Relaxed structures from a DFT study of N2H4 adsorbed on bare monoclinic HfO2(-111)

They can include metastable forms and reference structures, such as a clean host or a free molecule. Learned potentials proposed many of the starting structures, and made any amorphous part.

A slab (H4Hf36N2O72), relaxed in r2SCAN+rVV10 with the first 36 atoms held:
114
Lattice="11.8704 0 0 -4.9449 11.0328 0 0 0 26" pbc="T T F"
O 7.925 3.174 5
O 2.319 6.852 5
O -3.286 10.529 5
O 10.59 0.415 5.448
O 4.985 4.093 5.448
O -0.62 7.771 5.448
O 4.385 0.5 5.553
O -1.22 4.177 5.553
O 5.045 7.855 5.553
O 8.164 0.628 5.949
Hf 9.442 2.306 5.904
O 2.559 4.306 5.949
Hf 3.837 5.984 5.904
O -3.046 7.983 5.949
Hf -1.768 9.662 5.904
O 1.771 1.988 6.135
O 8.036 5.665 6.135
O 2.431 9.343 6.135
Hf 3.791 2.556 6.16
Hf -1.815 6.234 6.16
Hf 4.451 9.911 6.16
Hf 6.25 0.095 6.445
Hf 0.579 0.316 6.425
Hf 0.645 3.773 6.445
Hf 6.844 3.994 6.425
Hf 6.91 7.45 6.445
Hf 1.239 7.671 6.425
O 5.826 2.099 6.943
O 0.221 5.776 6.943
O 6.486 9.454 6.943
O -0.571 2.208 7.154
O 5.695 5.886 7.154
O 0.089 9.564 7.154
O 8.513 3.061 7.492
O 2.908 6.738 7.492
O -2.697 10.416 7.492
O 3.741 2.894 8.132
O -1.865 6.585 8.133
O 4.394 10.26 8.122
O 6.637 0.185 8.496
O 1.034 3.863 8.495
O 7.298 7.525 8.497
O 0.225 0.268 8.729
O 6.496 3.943 8.734
O 0.887 7.619 8.733
Hf 5.489 2.019 9.033
Hf -0.124 5.705 9.033
Hf 6.146 9.384 9.045
O 4.214 0.431 9.202
O -1.4 4.114 9.159
O 4.877 7.778 9.193
Hf -0.29 2.243 9.268
Hf 5.983 5.918 9.27
Hf 0.38 9.599 9.273
Hf 8.541 3.548 9.497
Hf 2.935 7.22 9.496
Hf -2.676 10.877 9.498
O 9.652 1.682 9.607
O 4.034 5.35 9.566
O -1.551 9.024 9.586
Hf 8.382 0.073 9.745
Hf 2.771 3.767 9.731
Hf -2.842 7.444 9.751
O 1.77 1.837 10.032
O 2.42 9.196 10.045
O 8.034 5.524 10.057
O 7.223 1.925 10.285
O 1.613 5.599 10.282
O -3.97 9.271 10.251
O 4.523 2.89 10.649
O 5.12 10.203 10.613
O -1.093 6.547 10.66
O -0.214 2.852 11.25
O 5.991 6.349 11.284
O 0.423 10.094 11.284
O 8.838 3.586 11.622
O 3.222 7.25 11.617
O -2.347 10.928 11.633
O 2.436 3.685 11.825
O -3.177 7.391 11.847
O 8.045 0.013 11.857
O 0.172 0.167 12.218
Hf 1.436 1.781 12.251
Hf 7.613 2.023 12.33
Hf 2.003 5.683 12.331
Hf 2.085 9.143 12.348
Hf 7.676 5.484 12.353
Hf -3.61 9.401 12.366
Hf 4.468 3.23 12.616
Hf -1.136 6.919 12.623
O 0.881 7.473 12.614
Hf 5.127 10.588 12.626
O 6.494 3.81 12.669
O 6.32 8.822 12.673
Hf -1.185 3.482 12.846
Hf 5.064 7.167 12.843
O 5.7 1.489 12.852
O 0.118 5.148 12.931
Hf -0.509 10.832 12.866
O 9.463 1.65 13.241
O 3.863 5.28 13.23
O -1.702 8.954 13.238
O 3.26 1.691 13.325
O -2.331 5.374 13.327
O 3.927 9.02 13.35
O 0.281 2.447 13.755
O 6.608 6.351 13.783
O 1.004 9.956 13.781
H -0.217 0.798 14.501
N -4.272 10.019 14.68
N 6.405 10.852 14.687
H 7.313 9.088 14.98
H -3.596 10.368 15.357
H 5.974 10.824 15.608

A slab (H4Hf36N2O72), relaxed in r2SCAN+rVV10 with the first 36 atoms held:
114
Lattice="11.8704 0 0 -4.9449 11.0328 0 0 0 26" pbc="T T F"
O 7.925 3.174 5
O 2.319 6.852 5
O -3.286 10.529 5
O 10.59 0.415 5.448
O 4.985 4.093 5.448
O -0.62 7.771 5.448
O 4.385 0.5 5.553
O -1.22 4.177 5.553
O 5.045 7.855 5.553
O 8.164 0.628 5.949
Hf 9.442 2.306 5.904
O 2.559 4.306 5.949
Hf 3.837 5.984 5.904
O -3.046 7.983 5.949
Hf -1.768 9.662 5.904
O 1.771 1.988 6.135
O 8.036 5.665 6.135
O 2.431 9.343 6.135
Hf 3.791 2.556 6.16
Hf -1.815 6.234 6.16
Hf 4.451 9.911 6.16
Hf 6.25 0.095 6.445
Hf 0.579 0.316 6.425
Hf 0.645 3.773 6.445
Hf 6.844 3.994 6.425
Hf 6.91 7.45 6.445
Hf 1.239 7.671 6.425
O 5.826 2.099 6.943
O 0.221 5.776 6.943
O 6.486 9.454 6.943
O -0.571 2.208 7.154
O 5.695 5.886 7.154
O 0.089 9.564 7.154
O 8.513 3.061 7.492
O 2.908 6.738 7.492
O -2.697 10.416 7.492
O 3.738 2.895 8.132
O -1.863 6.578 8.129
O 4.395 10.258 8.132
O 6.643 0.181 8.5
O 1.034 3.86 8.496
O 7.295 7.535 8.496
O 0.227 0.268 8.732
O 6.489 3.94 8.735
O 0.888 7.62 8.736
Hf 5.492 2.02 9.032
Hf -0.117 5.701 9.032
Hf 6.133 9.388 9.046
O 4.214 0.432 9.185
O -1.395 4.113 9.176
O 4.869 7.782 9.181
Hf -0.289 2.242 9.271
Hf 5.979 5.923 9.27
Hf 0.379 9.601 9.273
Hf 8.538 3.544 9.495
Hf 2.934 7.218 9.501
Hf -2.668 10.896 9.494
O 9.648 1.678 9.596
O 4.038 5.348 9.585
O -1.56 9.027 9.584
Hf 2.769 3.757 9.739
Hf -2.838 7.434 9.732
Hf 8.395 0.068 9.767
O 1.758 1.841 10.046
O 8.023 5.522 10.034
O 2.421 9.196 10.055
O 7.223 1.917 10.28
O 1.613 5.594 10.28
O -3.98 9.272 10.262
O 4.509 2.874 10.648
O -1.092 6.549 10.649
O 5.165 10.214 10.654
O -0.245 2.782 11.271
O 6.011 6.427 11.277
O 0.41 10.102 11.28
O 8.82 3.597 11.61
O 3.218 7.245 11.616
O -2.361 10.935 11.613
O 2.425 3.686 11.836
O -3.177 7.365 11.823
O 8.045 0.015 11.871
Hf 1.409 1.783 12.314
Hf 7.592 2.03 12.324
Hf 7.672 5.478 12.337
Hf 2.001 5.688 12.329
Hf 2.072 9.144 12.344
Hf -3.604 9.369 12.3
O 0.215 0.122 12.478
Hf 4.452 3.229 12.616
O 6.468 3.811 12.612
Hf -1.143 6.91 12.614
O 0.87 7.476 12.612
Hf 5.109 10.592 12.713
O 5.687 1.491 12.863
Hf -1.207 3.491 12.853
O 0.1 5.156 12.886
Hf 5.072 7.156 12.87
O 6.375 8.84 12.886
Hf -0.527 10.836 12.868
O 9.427 1.687 13.246
O 3.866 5.287 13.226
O -1.745 8.964 13.223
O 3.249 1.69 13.331
O -2.34 5.374 13.322
O 3.919 9.008 13.332
O 0.266 2.516 13.779
O 6.593 6.285 13.774
O 0.984 9.954 13.774
H 11.27 0.854 14.732
N 5.784 11.031 14.914
H 6.787 9.308 15.016
H 9.936 0.269 15.488
N 6.542 10.057 15.657
H -4.48 10.483 16.012
